Relaxed structures: amorphous SiO2/HfO2 with an oxide layer of 50% Eu and 50% Lu

Each slab has the added oxide between SiO2 below and HfO2 above. Learned potentials melted, quenched and relaxed it. DFT then relaxed only its middle, for up to 12 steps.

A slab (Eu4Hf24Lu4O108Si24), relaxed in r2SCAN:
164
Lattice="10.5 0 0 0 10.5 0 0 0 29" pbc="T T F"
O 8.038 7.598 5.231
O 1.297 8.131 5.316
O 9.515 9.741 5.254
O 1.614 5.299 5.434
O 1.598 0.231 5.481
O 8.597 4.931 5.617
O 2.584 2.646 5.731
O 6.602 9.758 5.71
Si 0.568 9.525 5.814
Si 8.099 9.102 5.861
O 4.185 0.449 6.192
O 0.085 3.268 6.229
Si 1.607 3.85 6.238
Si 8.619 6.443 6.195
Si 1.216 6.733 6.157
Si 2.69 1.112 6.314
O 10.165 6.702 6.597
Si 9.147 3.828 6.692
Si 5.559 10.349 6.85
O 7.977 2.748 6.858
O 0.426 9.484 7.44
O 2.138 6.81 7.492
O 8.351 9.051 7.473
O 6.371 1.012 7.597
O 7.773 6.522 7.568
O 2.039 4.202 7.757
O 2.243 1.185 7.883
O 9.152 0.88 8.058
Si 7.746 1.691 8.054
O 5.19 9.317 8.082
O 9.245 4.48 8.2
Si 9.56 9.828 8.228
Si 2.451 5.575 8.505
Si 8.066 5.465 8.748
O 6.657 4.666 8.827
O 4.051 5.562 8.75
O 4.298 2.946 9.009
Si 3.159 1.719 9.187
Si 5.078 4.39 9.317
O 7.518 2.272 9.542
O 3.957 0.432 9.707
O 9.635 9.269 9.735
Si 5.095 9.795 9.656
O 1.622 5.718 9.874
O 6.446 0.047 10.212
O 8.299 6.048 10.267
O 2.108 2.056 10.378
O 4.86 8.507 10.544
Si 7.216 1.328 10.841
O 5.178 4.722 10.897
O 8.762 0.733 11.248
Eu 6.148 6.975 11.205
O 1.815 7.952 11.241
Si 9.112 9.643 11.205
Si 1.486 6.348 11.373
Si 8.958 5.632 11.806
O 10.41 6.333 11.846
O 7.877 8.823 11.839
Si 2.029 1.57 11.94
O 8.977 4.089 12.066
O 2.212 10.441 12.084
O 6.823 2.047 12.18
O 10.287 9.368 12.316
O 2.396 5.529 12.406
Si 1.446 9.041 12.392
O 0.66 1.952 12.714
Lu 4.145 4.406 12.701
O 3.097 2.491 12.788
O 7.937 6.468 12.815
O 5.182 6.341 13.029
Eu 8.934 2.232 13.159
O 1.573 8.313 13.81
Lu 8.552 8.533 13.83
Lu 1.755 2.753 14.524
O 5.327 4.113 14.544
Hf 6.454 6.105 14.512
O 8.523 10.468 14.67
O 10.231 2.95 14.957
O 7.957 4.985 14.952
O 6.926 7.969 15.006
O 2.893 4.654 15.188
O 2.28 0.963 15.36
Eu 1.985 7.012 15.48
Si 4.394 4.498 15.812
O 6.065 0.416 15.863
Si 7.686 0.558 15.928
O 7.978 2.154 16.114
Hf 9.062 3.979 16.108
O 3.691 9.092 16.093
O 0.155 5.479 16.212
O 5.107 5.984 16.194
Si 2.457 10.136 16.232
O 1.158 9.098 16.321
Lu 5.727 8.975 16.947
O 4.53 3.671 17.197
O 7.782 10.396 17.478
Eu 5.983 1.943 17.73
O 2.315 0.306 17.821
O 7.294 4.126 17.796
O 2.101 6.937 17.795
O 7.332 7.2 17.815
O 9.884 3.583 17.948
O 10.242 0.253 18.046
O 1.841 3.668 17.965
O 10.105 7.357 18.061
Hf 0.568 5.477 18.189
Hf 6.029 5.778 18.204
Hf 0.719 8.976 18.323
Hf 0.621 1.989 18.439
O 4.863 7.582 18.445
O 5.046 10.377 18.417
Hf 8.569 0.159 19.418
O 4.428 2.151 19.411
Hf 3.242 3.722 19.378
O 4.431 5.316 19.416
Hf 3.282 7.056 19.421
Hf 8.547 7.365 19.428
Hf 3.521 0.362 19.46
Hf 8.451 3.74 19.465
O 9.607 5.462 19.59
O 7.233 1.946 19.711
O 9.72 2.005 19.815
O 2.263 8.952 19.763
O 9.818 9.051 19.812
O 1.969 1.921 19.924
O 1.914 5.46 19.907
O 7.127 5.549 19.934
O 7.318 9.034 19.934
O 3.13 0.238 21.541
O 8.38 0.238 21.545
O 3.128 3.738 21.543
O 8.38 3.738 21.547
O 3.13 7.238 21.54
O 8.382 7.237 21.545
O 0.602 0.238 21.733
O 5.852 0.238 21.738
O 0.6 3.739 21.738
O 5.85 3.736 21.737
O 0.601 7.238 21.737
O 5.854 7.237 21.736
Hf 1.716 1.989 22.024
Hf 6.968 1.988 22.03
Hf 1.716 5.489 22.024
Hf 6.967 5.486 22.028
Hf 1.717 8.988 22.022
Hf 6.968 8.987 22.027
Hf 4.38 0.236 23.127
Hf 9.633 0.236 23.128
Hf 4.379 3.735 23.128
Hf 9.63 3.737 23.131
Hf 4.38 7.237 23.124
Hf 9.631 7.238 23.13
O 3.085 1.989 23.499
O 8.337 1.99 23.505
O 3.084 5.492 23.498
O 5.525 5.485 23.55
O 8.335 5.489 23.503
O 0.279 8.988 23.55
O 3.086 8.991 23.497
O 5.527 8.986 23.55
O 8.336 8.99 23.502
O 0.278 1.986 23.551
O 5.527 1.987 23.554
O 0.278 5.488 23.552

A slab (Eu4Hf24Lu4O108Si24), relaxed in r2SCAN:
164
Lattice="10.5 0 0 0 10.5 0 0 0 29" pbc="T T F"
O 6.117 7.909 5.126
O 3.55 8.438 5.065
O 8.722 7.001 5.297
O 0.806 8.001 5.259
O 2.307 5.9 5.506
O 5.354 0.035 5.724
Si 2.321 7.546 5.687
O 6.654 5.325 5.767
Si 4.986 8.916 5.751
Si 7.18 6.887 5.857
O 6.625 2.439 6.128
Si 10.06 7.42 6.163
Si 6.469 0.862 6.649
O 7.717 10.283 6.593
O 0.992 3.598 6.7
Si 6.401 3.985 6.71
Si 1.484 5.181 6.754
O 0.138 6.085 6.924
O 9.618 8.591 7.215
O 4.889 4.062 7.279
O 7.299 7.582 7.343
O 2.421 7.739 7.301
O 4.834 8.659 7.357
Si 8.091 9.01 7.58
O 7.447 4.266 7.909
Si 1.266 2.675 8.034
O 2.571 5.163 7.98
O 0.709 1.144 8.147
O 2.777 10.134 8.144
O 2.889 2.609 8.226
Si 3.432 8.661 8.152
O 6.251 1.048 8.273
Si 3.678 4.028 8.346
O 7.857 9.548 9.074
Si 1.636 0.213 9.152
O 0.344 3.477 9.165
Si 7.29 4.987 9.391
O 6.184 6.164 9.386
O 3.863 7.649 9.399
Si 7.073 0.392 9.527
O 4.188 4.703 9.69
O 0.805 9.465 9.77
O 8.118 1.528 9.996
Si 4.629 6.29 9.952
O 8.824 5.527 10.057
O 2.334 0.994 10.389
Si 10.287 4.348 10.416
O 6.925 3.836 10.467
O 6.158 0.019 10.796
O 0.898 5.307 10.963
O 9.551 7.979 10.988
Si 7.88 2.678 11.104
Si 0.021 9.223 11.165
O 9.348 3.351 11.356
O 4.313 6.262 11.515
Si 8.69 6.7 11.502
O 9.98 0.206 11.708
O 2.971 3.274 11.725
O 7.185 7.023 11.737
Si 2.896 1.706 11.757
Si 5.901 0.715 12.24
O 4.355 1.164 12.211
O 6.953 2.042 12.326
Lu 2.593 5.162 12.358
O 0.962 9.095 12.552
O 9.47 5.979 12.707
O 1.77 1.26 12.9
Si 0.548 0.185 12.992
Lu 5.539 6.745 13.143
O 4.358 8.475 13.182
O 0.931 4.22 13.474
O 6.182 10.326 13.542
Si 10.472 5.444 13.902
O 6.957 5.412 13.963
O 3.98 5.423 14.136
O 1.034 6.649 14.229
Si 5.099 9.301 14.322
O 0.026 0.169 14.478
Eu 5.706 3.561 14.681
Lu 0.132 8.498 14.944
O 3.711 2.64 15.107
Eu 1.542 2.742 15.079
O 9.546 4.927 15.136
O 4.064 10.178 15.184
O 5.838 8.175 15.293
O 8.826 7.708 15.364
Hf 7.929 5.961 15.575
Eu 2.856 6.341 16.006
O 6.084 1.655 16.154
O 6.539 4.654 16.283
Hf 4.145 1.151 16.408
O 1.63 4.557 16.491
O 1.392 8.162 16.538
O 1.981 1.2 16.583
Eu 6.17 8.318 17.599
O 4.665 6.407 17.722
O 7.691 6.493 17.892
O 5.081 10.408 17.876
O 5.162 2.866 18.144
O 7.688 10.052 18.123
O 7.789 3.022 18.204
Hf 6.589 1.352 18.267
Lu 6.293 4.718 18.305
O 2.674 2.942 18.357
O 2.116 6.454 18.366
O 2.674 9.948 18.359
Hf 1.523 1.191 18.493
Hf 1.346 4.489 18.505
Hf 1.331 8.428 18.522
O 0.161 2.667 18.772
O 0.129 10.274 18.799
O 10.049 5.031 19.26
O 10.044 7.955 19.28
Hf 3.801 6.513 19.638
O 4.98 8.241 19.587
Hf 8.986 3.18 19.715
Hf 8.723 6.52 19.661
Hf 8.882 9.818 19.669
Hf 4.036 2.979 19.818
Hf 4.099 10.028 19.779
O 4.914 4.828 19.925
O 5.284 1.22 20.011
O 8.115 1.249 20.107
O 2.621 1.22 20.241
O 2.432 4.699 20.223
O 7.694 4.767 20.208
O 2.488 8.215 20.231
O 7.714 8.232 20.239
O 3.712 2.994 21.858
O 8.961 2.991 21.856
O 3.713 6.483 21.856
O 8.962 6.488 21.856
O 3.715 9.983 21.852
O 8.968 9.985 21.856
O 1.182 2.986 22.047
O 1.183 6.485 22.047
O 6.438 9.985 22.045
O 6.433 2.988 22.05
O 6.434 6.486 22.053
O 1.188 9.986 22.055
Hf 2.299 1.238 22.337
Hf 7.551 1.238 22.332
Hf 2.303 4.737 22.339
Hf 7.551 4.737 22.339
Hf 2.303 8.235 22.334
Hf 7.554 8.235 22.338
Hf 4.965 2.986 23.443
Hf 10.213 2.986 23.441
Hf 4.965 6.484 23.444
Hf 10.216 6.485 23.442
Hf 4.967 9.984 23.436
Hf 10.215 9.985 23.443
O 3.668 1.239 23.808
O 8.916 1.24 23.809
O 3.669 4.743 23.817
O 8.92 4.743 23.814
O 3.672 8.237 23.807
O 8.922 8.238 23.813
O 0.858 1.238 23.866
O 6.109 1.233 23.858
O 0.863 4.734 23.864
O 6.113 4.733 23.868
O 0.864 8.234 23.864
O 6.114 8.238 23.865

A slab (Eu4Hf24Lu4O108Si24), relaxed in r2SCAN:
164
Lattice="10.5 0 0 0 10.5 0 0 0 29" pbc="T T F"
O 10.174 3.996 5.196
O 0.719 6.55 5.263
O 10.313 9.225 5.356
O 7.575 3.194 5.497
O 9.475 1.37 5.587
O 2.319 4.42 5.574
O 6.128 1.006 5.673
O 4.923 3.544 5.848
Si 0.816 5 5.828
Si 9.132 2.937 5.904
Si 0.765 8.012 5.967
O 2.261 8.677 6.027
O 4.152 6.164 6.116
Si 10.264 0.127 6.24
Si 6.217 2.586 6.175
Si 3.755 4.588 6.347
O 5.412 8.695 6.25
O 3.888 0.28 6.427
O 1.303 0.606 6.456
Si 5.433 10.312 6.568
Si 2.505 10.096 6.829
Si 4.936 7.294 6.993
O 0.504 5.069 7.426
O 6.242 6.45 7.44
O 9.269 3.171 7.508
O 0.287 7.834 7.511
O 9.679 10.195 7.703
O 6.409 2.52 7.8
O 3.454 4.271 7.911
O 8.171 8.088 7.861
O 6.099 10.469 8.051
Si 9.75 4.507 8.293
O 4.032 7.667 8.297
Si 9.619 8.668 8.261
O 8.523 5.543 8.419
Si 7.463 6.754 8.433
O 2.544 9.824 8.421
Si 6.594 1.3 8.861
Si 3.18 8.622 9.3
O 8.086 1.219 9.445
Si 3.12 4.164 9.521
O 1.906 3.138 9.813
O 10.108 4.213 9.841
O 6.774 7.088 9.812
O 9.678 8.508 9.872
O 1.987 7.912 10.032
O 5.646 1.32 10.145
O 4.201 9.282 10.414
O 4.324 3.441 10.504
O 3.015 5.475 10.462
O 10.411 1.664 10.631
Si 0.522 3.154 10.667
Si 8.846 1.237 10.891
Si 4.764 2.034 11.238
Si 6.929 6.817 11.362
Si 9.31 8.753 11.45
O 6.918 5.212 11.605
O 8.767 10.269 11.564
O 3.598 0.994 11.731
O 8.223 2.306 11.883
Lu 4.553 5.256 11.94
O 8.105 7.722 11.938
Si 3.951 9.875 11.889
Eu 1.687 7.176 11.967
O 5.462 7.153 11.988
O 0.672 3.74 12.194
O 0.018 8.421 12.411
O 5.571 2.464 12.579
O 2.994 8.924 12.78
O 5.263 9.951 12.923
Lu 7.392 3.753 12.976
O 3.32 6.242 13.475
Si 0.184 4.202 13.709
O 5.43 4.759 13.868
O 0.845 5.69 13.947
O 9.113 4.253 13.957
Eu 5.068 7.948 13.975
O 3.481 2.627 14.168
Lu 5.159 1.078 14.273
Si 4.492 3.784 14.73
O 0.863 3.277 14.888
Hf 2.278 6.197 15.247
O 6.96 8.257 15.224
O 3.519 0.379 15.539
O 3.504 7.83 15.579
O 5.509 2.917 15.669
O 3.453 4.588 15.728
O 6.516 0.344 15.809
Hf 2.154 2.082 15.76
O 0.934 0.473 15.922
O 0.959 7.751 15.854
Hf 2.246 9.343 16.111
Si 7.19 9.435 16.256
O 8.593 9.615 17.207
O 1.14 5.666 17.351
O 3.392 2.343 17.5
O 0.973 2.418 17.517
Eu 4.857 4.224 17.586
O 6.213 9.083 17.596
Eu 5.041 0.774 17.738
O 8.95 2.208 17.673
O 9.059 6.001 17.652
Hf 0.052 7.372 17.655
Hf 10.327 0.694 17.753
Lu 10.139 4.08 17.847
O 3.637 6.165 17.813
O 0.835 9.329 17.794
O 3.477 9.285 17.763
O 6.246 5.923 18.01
Hf 4.995 7.57 18.294
O 6.136 2.731 18.442
Hf 2.317 2.398 19.245
Hf 2.31 5.734 19.25
Hf 7.805 6.087 19.229
Hf 7.676 9.358 19.248
O 1.157 0.701 19.337
Hf 7.752 2.172 19.278
O 1.252 7.462 19.3
O 6.569 0.47 19.389
O 1.097 4.097 19.449
Hf 2.255 9.419 19.357
O 9.087 0.463 19.631
O 8.664 4.154 19.598
O 9.069 7.722 19.567
O 3.648 0.644 19.709
O 3.688 4.108 19.664
O 6.499 7.717 19.684
O 3.742 7.733 19.82
O 2.589 2.386 21.359
O 7.84 2.388 21.364
O 2.581 5.872 21.362
O 7.831 5.872 21.364
O 2.588 9.376 21.361
O 7.84 9.376 21.362
O 5.114 2.381 21.556
O 10.364 2.378 21.554
O 5.107 5.88 21.563
O 10.357 5.874 21.558
O 5.11 9.377 21.558
O 10.364 9.373 21.55
Hf 3.999 0.63 21.846
Hf 9.25 0.625 21.844
Hf 3.993 4.129 21.849
Hf 9.24 4.125 21.85
Hf 3.993 7.627 21.849
Hf 9.245 7.623 21.846
Hf 1.331 2.377 22.942
Hf 6.582 2.38 22.946
Hf 1.326 5.873 22.946
Hf 6.577 5.878 22.95
Hf 1.33 9.373 22.942
Hf 6.58 9.377 22.944
O 2.622 0.629 23.31
O 7.873 0.63 23.311
O 2.617 4.126 23.32
O 7.867 4.129 23.325
O 2.618 7.625 23.317
O 7.87 7.625 23.315
O 0.183 0.623 23.369
O 5.433 0.629 23.372
O 0.176 4.124 23.376
O 5.426 4.129 23.378
O 0.179 7.626 23.374
O 5.429 7.632 23.379

A slab (Eu4Hf24Lu4O108Si24), relaxed in r2SCAN:
164
Lattice="10.5 0 0 0 10.5 0 0 0 29" pbc="T T F"
O 3.506 0.895 5.125
O 6.03 0.002 5.252
O 0.724 1.404 5.275
O 8.492 1.073 5.353
O 3.828 8.836 5.564
Si 4.524 10.298 5.788
Si 2.151 1.126 6.008
Si 9.848 1.529 6.133
O 1.508 7.546 6.125
Si 7.138 0.727 6.198
O 4.62 3.964 6.237
O 7.426 4.479 6.181
O 1.972 4.996 6.334
O 9.909 5.659 6.416
O 9.697 3.078 6.539
Si 2.565 8.672 6.608
O 1.912 10.171 6.73
O 6.497 2.115 6.769
Si 6.124 3.7 6.84
Si 0.924 6.165 6.8
O 2.488 2.455 6.904
Si 3.104 3.962 6.904
Si 8.919 4.444 6.887
O 4.598 0.019 7.426
O 9.974 0.565 7.446
O 7.571 10.186 7.381
O 3.237 8.404 8.083
Si 8.942 10.105 8.264
O 6.092 4.233 8.384
O 3.309 4.565 8.37
O 0.801 6.593 8.369
O 8.658 4.427 8.506
O 9.435 8.549 8.498
Si 4.135 9.627 8.711
Si 0.229 7.876 9.218
O 3.379 0.372 9.444
Si 7.369 4.088 9.417
O 5.244 9.014 9.635
O 1.177 9.132 9.609
O 8.595 0.196 9.753
Si 2.573 4.032 9.764
O 1.194 3.125 9.874
O 7.599 2.611 10.051
O 3.634 2.946 10.402
O 7.352 5.144 10.636
O 10.365 7.073 10.59
Si 3.599 1.334 10.718
O 2.076 5.325 10.704
Si 8.394 1.418 10.85
Si 1.608 9.664 11.117
O 1.955 0.973 11.221
O 9.863 1.924 11.342
Si 0.894 2.33 11.302
Si 0.631 5.85 11.417
O 2.888 8.858 11.612
Eu 6.146 9.576 11.578
O 4.773 0.862 11.659
O 9.846 4.849 11.655
Si 8.249 5.194 12.005
O 0.281 9.654 11.971
O 7.497 0.924 12.104
O 1.499 3.118 12.575
O 5.62 7.723 12.616
O 1.113 6.619 12.736
O 8.159 6.671 12.66
Eu 3.541 6.933 12.783
O 7.6 4.106 13.054
Eu 9.901 8.106 13.159
O 4.067 2.734 13.311
Lu 5.704 1.499 13.724
Si 2.684 3.379 13.739
O 2.73 4.998 14.036
O 5.549 5.574 13.973
O 5.616 9.871 13.98
Hf 6.651 7.431 14.285
Si 6.672 4.496 14.39
O 3.155 8.387 14.48
O 8.205 8.668 14.536
O 0.395 9.052 14.909
O 6.379 3.108 15.135
O 2.129 2.851 15.198
O 10.322 5.184 15.238
O 7.649 5.606 15.197
Si 1.861 8.74 15.454
Hf 4.541 9.562 15.623
O 4.961 0.977 15.831
Lu 1.719 4.974 15.942
Si 9.018 5.471 16.112
O 5.771 7.936 16.063
O 2.506 10.15 16.074
Lu 9.149 9.723 16.222
O 1.834 7.334 16.313
O 8.037 1.028 16.467
O 0.152 0.889 16.66
O 9.156 6.957 16.744
Hf 2.016 1.661 16.883
Hf 5.81 2.315 17.141
O 8.745 4.333 17.255
Hf 9.28 2.235 17.496
O 3.796 2.784 17.558
O 0.72 3.157 17.623
O 5.876 4.298 17.674
O 4.179 8.994 17.768
O 0.164 8.888 17.899
O 7.727 8.992 17.927
O 2.306 5.192 17.979
Hf 5.874 7.691 18.184
O 7.466 2.391 18.484
Eu 2.361 7.335 18.537
O 2.25 0.666 18.693
O 5.465 0.85 18.675
Hf 9.203 7.469 18.681
O 4.51 6.423 18.823
Hf 4.074 4.358 18.868
O 7.423 6.426 18.863
O 9.541 0.96 19.104
O 0.199 6.352 19.086
Hf 7.356 4.339 19.217
Hf 0.685 4.405 19.308
Lu 7.466 0.163 19.37
Hf 0.531 10.152 19.397
Hf 4.01 10.239 19.399
O 9.319 3.75 19.801
O 5.749 8.953 19.834
O 2.383 3.62 19.953
O 5.664 3.688 20.007
O 2.283 8.992 19.958
O 9.316 8.993 20.007
O 0.523 4.861 21.536
O 4.008 4.861 21.536
O 7.512 4.86 21.532
O 0.521 10.112 21.54
O 4.016 10.11 21.544
O 7.52 10.111 21.545
O 0.522 2.334 21.738
O 4.019 2.334 21.736
O 7.524 2.335 21.734
O 0.516 7.586 21.731
O 4.015 7.585 21.737
O 7.517 7.585 21.728
Hf 9.273 3.449 22.021
Hf 2.27 3.452 22.024
Hf 5.769 3.45 22.018
Hf 2.265 8.702 22.024
Hf 5.767 8.702 22.028
Hf 9.268 8.702 22.024
Hf 0.522 0.863 23.128
Hf 4.021 0.865 23.127
Hf 7.522 0.868 23.127
Hf 0.516 6.116 23.121
Hf 4.013 6.112 23.121
Hf 7.515 6.115 23.117
O 5.773 2.014 23.547
O 2.266 4.822 23.498
O 5.763 4.821 23.487
O 9.266 4.824 23.488
O 5.768 7.262 23.549
O 9.263 7.264 23.548
O 2.268 10.071 23.499
O 5.77 10.072 23.501
O 9.275 10.072 23.497
O 2.272 2.014 23.555
O 9.271 2.015 23.554
O 2.262 7.265 23.551

A slab (Eu4Hf24Lu4O108Si24), relaxed in r2SCAN:
164
Lattice="10.5 0 0 0 10.5 0 0 0 29" pbc="T T F"
O 4.682 3.587 5.268
O 5.248 6.187 5.346
O 3.889 1.062 5.352
O 7.399 4.626 5.38
O 4.439 8.883 5.442
O 2.062 2.992 5.705
O 0.279 1.008 5.785
Si 5.783 4.693 5.763
Si 3.622 2.554 5.991
O 9.86 3.636 5.956
O 8.658 9.953 6.041
O 9.553 6.292 6.114
Si 5.192 7.603 6.14
Si 4.602 10.347 6.149
O 6.201 0.14 6.317
Si 0.587 2.57 6.277
Si 8.778 4.847 6.28
O 6.732 8.081 6.417
O 0.325 8.695 6.552
Si 10.162 10.208 6.582
Si 7.301 9.563 6.82
Si 10.303 7.266 7.206
O 5.727 4.439 7.356
O 4.367 7.405 7.511
O 3.867 2.398 7.611
O 4.069 10.345 7.695
O 8.222 4.952 7.827
O 1.017 6.368 7.822
O 0.714 2.523 7.892
O 10.142 0.188 8.136
O 9.318 7.638 8.45
O 7.586 9.566 8.422
Si 6.739 4.906 8.513
Si 4.22 1.172 8.637
Si 10.347 1.604 8.903
Si 4.479 6.776 8.984
O 8.92 2.309 9.097
O 5.953 6.127 9.154
O 3.163 5.929 9.258
Si 1.575 6.279 9.335
O 5.605 1.384 9.419
Si 8.45 8.61 9.405
O 6.889 3.852 9.725
O 3.128 0.993 9.841
O 1.209 7.69 10.024
O 4.642 7.961 10.094
O 1.002 5.083 10.245
O 0.636 1.544 10.327
Si 8.065 2.925 10.311
O 7.423 7.857 10.445
O 9.548 9.297 10.373
Si 6.018 1.005 10.955
Si 2.159 1.673 10.953
Si 5.905 8.317 11.047
O 7.488 1.672 11.146
O 2.631 3.215 11.105
Si 0.229 8.41 11.099
O 6.046 9.92 11.073
O 8.944 3.854 11.289
Si 1.863 4.571 11.552
O 1.188 9.435 11.818
O 5.087 1.591 12.145
O 10.036 7.473 12.18
O 2.716 5.698 12.292
O 2.168 1.061 12.49
O 5.907 7.668 12.5
O 0.744 4.101 12.632
Si 9.643 4.009 12.723
Eu 8.021 7.077 12.959
Si 1.479 10.232 13.157
O 9.047 5.237 13.592
O 6.972 0.561 13.715
Si 5.593 1.495 13.707
O 9.43 2.826 13.773
O 0.183 0.081 14.118
Eu 2.319 6.81 14.12
O 5.94 3.011 14.214
O 2.242 9.168 14.152
Lu 8.806 1.06 14.509
O 4.703 0.595 14.708
O 7.684 8.108 14.895
O 3.908 5.865 15.341
Lu 6.175 9.714 15.418
O 0.97 5.465 15.519
Lu 9.57 4.257 15.577
Eu 2.506 3.766 15.873
O 7.622 5.383 15.891
O 7.995 2.616 16.048
Hf 6.314 3.762 16.02
Eu 0.924 9.454 16.063
O 7.959 10.491 16.135
O 0.496 2.669 16.317
O 4.517 2.899 16.415
O 2.3 7.676 16.546
O 9.953 7.725 16.498
Hf 7.948 7.224 16.621
O 5.892 7.956 16.883
Hf 4.185 6.715 17.134
O 5.836 0.23 17.514
O 5.553 5.234 17.483
O 9.7 5.276 17.542
Hf 0.841 6.512 17.511
O 2.235 0.111 17.568
O 9.879 0.114 17.643
Hf 7.836 1.228 17.689
O 2.592 5.306 17.665
O 2.549 2.61 17.904
Hf 4.427 1.701 18.03
Hf 0.69 1.71 18.119
O 6.416 2.742 18.1
O 9.211 2.515 18.491
O 8.042 8.201 18.536
O 3.985 8.181 18.713
O 0.787 8.289 18.76
Lu 5.954 9.182 18.984
Hf 9.554 9.389 19.207
Hf 2.518 9.472 19.203
Hf 2.598 4.138 19.324
Hf 9.621 4.298 19.282
Hf 5.892 4.382 19.269
O 7.839 0.167 19.545
O 4.35 3.016 19.527
O 4.176 0.216 19.625
O 0.829 3.111 19.575
O 0.796 5.606 19.608
O 7.76 5.151 19.686
O 0.776 0.234 19.765
O 4.254 5.525 19.758
O 2.518 4.301 21.342
O 6.017 4.301 21.342
O 9.512 4.303 21.345
O 2.528 9.551 21.338
O 6.029 9.55 21.343
O 9.523 9.553 21.339
O 2.521 1.58 21.532
O 6.022 1.579 21.539
O 9.521 1.583 21.536
O 2.522 6.83 21.536
O 6.024 6.83 21.538
O 9.523 6.83 21.537
Hf 0.771 0.468 21.818
Hf 4.271 0.466 21.822
Hf 7.772 0.466 21.825
Hf 0.771 5.717 21.825
Hf 4.272 5.717 21.823
Hf 7.771 5.715 21.826
Hf 2.518 3.052 22.925
Hf 6.018 3.054 22.927
Hf 9.518 3.053 22.929
Hf 2.525 8.304 22.924
Hf 6.026 8.303 22.929
Hf 9.525 8.303 22.926
O 0.77 1.905 23.349
O 4.266 1.908 23.348
O 0.763 4.348 23.299
O 7.761 4.348 23.303
O 4.267 4.351 23.3
O 4.273 7.16 23.348
O 0.774 9.599 23.291
O 4.276 9.602 23.299
O 7.777 9.6 23.301
O 7.77 1.906 23.353
O 0.775 7.157 23.352
O 7.775 7.156 23.354

A slab (Eu4Hf24Lu4O108Si24), relaxed in r2SCAN:
164
Lattice="10.5 0 0 0 10.5 0 0 0 29" pbc="T T F"
O 6.951 3.549 5.184
O 6.337 0.711 5.254
O 8.089 6.135 5.51
O 4.456 2.57 5.555
O 9.718 8.455 5.567
Si 6.037 2.273 5.696
O 7.079 8.586 5.736
O 1.895 8.942 5.718
O 0.237 0.528 5.861
Si 8.378 7.651 6.102
O 2.039 2.406 6.191
Si 7.242 4.876 6.156
O 3.613 6.975 6.246
Si 0.393 9.435 6.16
O 4.548 9.423 6.226
Si 6.135 9.835 6.175
O 5.799 5.492 6.55
Si 3.227 8.515 6.573
O 9.952 2.892 6.682
Si 0.662 1.818 6.767
Si 3.451 2.865 6.81
O 3.433 4.455 7.092
Si 4.321 5.8 7.116
O 6.229 2.314 7.293
O 8.01 4.345 7.501
O 8.595 7.397 7.689
O 6.647 10.227 7.673
O 0.296 9.447 7.773
Si 8.977 3.139 7.965
O 2.76 8.645 8.147
O 3.767 2.085 8.228
Si 6.831 1.205 8.294
O 0.946 1.65 8.378
O 8.358 1.677 8.396
O 4.397 6.359 8.613
Si 1.286 8.733 8.835
O 0.512 7.299 9.011
Si 9.268 7.61 9.197
O 9.838 3.474 9.294
O 5.953 1.408 9.622
Si 4.545 2.207 9.63
Si 0.27 2.194 9.749
O 4.846 3.823 9.748
Si 4.341 5.343 9.922
O 9.109 9.045 10.05
O 8.899 6.419 10.165
O 2.736 5.24 10.348
O 1.623 8.986 10.379
O 9.977 1.029 10.461
O 1.448 2.82 10.641
O 3.681 1.55 10.821
Lu 1.373 7.014 11.057
O 5.057 5.986 11.195
Si 9.215 10.308 11.229
Si 2.103 4.065 11.386
O 7.673 0.328 11.588
O 0.966 4.964 12.049
Lu 8.863 6.02 12.176
Si 3.797 1.868 12.431
O 3.286 3.502 12.367
O 0.021 7.385 12.495
O 10.001 10.085 12.583
O 5.36 1.478 12.667
Si 5.683 5.645 12.673
O 8.91 4.036 12.805
O 6.281 4.135 12.759
O 6.952 6.683 12.776
Si 6.82 0.759 12.931
O 2.867 1.27 13.604
Si 7.582 3.59 13.597
O 7.58 1.966 13.777
O 4.708 6.041 13.871
O 6.693 10.03 13.92
Si 0.274 7.223 14.147
Lu 0.612 0.087 14.324
Eu 0.496 4.115 14.264
O 9.453 6.21 14.349
O 1.549 6.239 14.375
Eu 6.026 8.067 14.39
O 10.446 2.066 14.528
O 0.399 8.618 14.812
O 7.625 4.137 15.126
O 4.031 8.38 15.158
Eu 3.298 5.902 15.744
Lu 3.142 1.8 15.823
O 2.224 3.789 15.841
O 2.299 10.354 15.954
Eu 8.816 2.116 16.1
O 6.88 7.075 16.125
Hf 8.517 5.781 16.2
Si 3.108 8.987 16.334
O 10.109 0.32 16.449
O 9.951 4.166 16.361
O 4.933 1.335 16.64
O 2.263 7.656 16.748
O 9.907 6.995 16.761
O 4.685 5.834 17.639
O 4.094 9.317 17.633
Hf 0.939 3.831 17.845
O 7.355 1.668 17.885
O 2.117 1.988 17.856
O 2.127 5.498 17.93
Hf 5.737 0.344 18.096
Hf 0.588 0.468 18.123
O 7.629 5.675 18.063
Hf 6.139 7.101 18.078
O 6.896 9.092 18.08
Hf 0.748 7.159 18.156
O 9.985 2.365 18.313
O 1.382 9.145 18.42
O 10.303 5.243 18.784
O 9.491 0.087 19.331
Hf 3.534 5.689 19.389
O 9.567 7.633 19.383
O 4.304 0.486 19.48
Hf 8.393 1.927 19.544
O 4.211 3.811 19.513
O 4.477 7.519 19.465
Hf 3.102 9.112 19.533
Hf 8.224 9.078 19.646
Hf 3.132 2.186 19.72
Hf 8.687 5.687 19.772
O 1.62 3.619 19.907
O 1.826 0.438 20.017
O 7.014 0.353 20.011
O 7.902 3.813 20.038
O 2.006 7.248 19.955
O 7.109 7.252 19.986
O 5.213 2.082 21.572
O 10.465 2.081 21.565
O 5.214 5.581 21.573
O 10.465 5.582 21.567
O 5.215 9.081 21.572
O 10.465 9.081 21.567
O 2.492 2.076 21.767
O 7.74 2.077 21.767
O 2.492 5.577 21.765
O 7.741 5.577 21.767
O 2.493 9.077 21.764
O 7.742 9.076 21.768
Hf 1.379 7.326 22.05
Hf 1.38 0.326 22.051
Hf 6.629 0.325 22.056
Hf 1.379 3.826 22.05
Hf 6.628 3.827 22.056
Hf 6.628 7.326 22.056
Hf 3.965 2.075 23.157
Hf 9.217 2.076 23.151
Hf 3.964 5.576 23.156
Hf 9.216 5.576 23.152
Hf 3.964 9.075 23.155
Hf 9.217 9.075 23.154
O 0.012 0.33 23.524
O 5.26 0.328 23.528
O 0.012 3.828 23.522
O 5.261 3.828 23.53
O 0.013 7.329 23.524
O 5.26 7.329 23.53
O 2.82 0.326 23.578
O 8.072 0.326 23.579
O 2.819 3.827 23.578
O 8.072 3.827 23.578
O 2.819 7.326 23.577
O 8.071 7.325 23.581
